Relaxed structures: I41/a BaWO4(001) on Fm-3m NiO(100)

1 cell of BaWO4(001) on 2 of NiO(100), with [010] along [01-1]; the film is strained by +4.7% and +4.5% in the plane and −4.5% along its normal. The learned potential PET-MAD placed the film on the substrate, for up to three pairs of terminations. DFT then relaxed up to 6 Å on each side of the interface, with the rest of the substrate held and the rest of the film rigid, and the same atoms of each slab alone.

The strained slab of I41/a BaWO4(001) alone (6 Ba, 24 O and 6 W atoms), relaxed in r2SCAN+rVV10:
36
Lattice="0 5.8625 0 -5.8727 0 0 0 0 30.24" pbc="T T F"
O -5.59 0.61 6.719
O -3.217 2.292 6.716
Ba -1.463 4.384 7.644
W -4.401 1.45 7.716
O -3.534 0.145 8.637
O -5.263 2.752 8.643
O -0.708 0.148 9.647
O -2.213 2.754 9.645
W -1.46 1.452 10.622
Ba -4.397 4.383 10.623
O -2.764 0.714 11.605
O -0.157 2.192 11.606
O -2.765 3.647 12.636
O -0.157 5.124 12.635
Ba -4.396 1.453 13.62
W -1.46 4.385 13.619
O -0.721 3.082 14.603
O -2.198 5.688 14.604
O -3.657 3.082 15.637
O -5.134 5.688 15.636
Ba -1.459 1.453 16.619
W -4.397 4.384 16.621
O -5.701 3.646 17.604
O -3.093 5.123 17.605
O -5.701 0.715 18.635
O -3.093 2.193 18.634
W -4.395 1.452 19.615
Ba -1.458 4.385 19.627
O -3.644 0.145 20.583
O -5.145 2.758 20.586
O -0.597 0.14 21.631
O -2.325 2.756 21.621
W -1.463 1.45 22.543
Ba -4.394 4.385 22.6
O -2.663 0.601 23.525
O -0.273 2.304 23.53
